Relaxed point defects in GaAl3Ir4 (I4/mmm)

Each is one defect in a periodic cell, named by the atoms that it adds and removes. Nearby atoms may have rearranged, and its site needn't be the most stable one. Unless it was free, the lattice is the bulk crystal's, which may come from another functional.

One interstitial H atom (Al6Ga2HIr8), relaxed in r2SCAN with the lattice free:
17
Lattice="4.1572 4.1572 0.0001 4.1587 -4.1587 -0.0001 -6.2382 6.2383 -6.3851" pbc="T T T"
Ir 2.088 4.166 -4.926
Ir 0.01 2.088 -4.774
Ir -2.07 4.167 -4.778
Ir 0.009 6.246 -4.742
Al 0.04 0.01 -3.195
Al -2.068 2.118 -3.192
Al 2.087 2.058 -3.192
Al -0.02 4.165 -3.195
H 2.088 4.166 -3.194
Ir 2.089 0.008 -1.609
Ir 0.01 2.088 -1.613
Ir 4.168 2.087 -1.645
Ir 2.088 4.166 -1.461
Al 2.108 -2.052 -0.001
Ga 0.029 0.027 -0.001
Ga 4.149 -0.011 -0.001
Al 2.07 2.069 -0.001
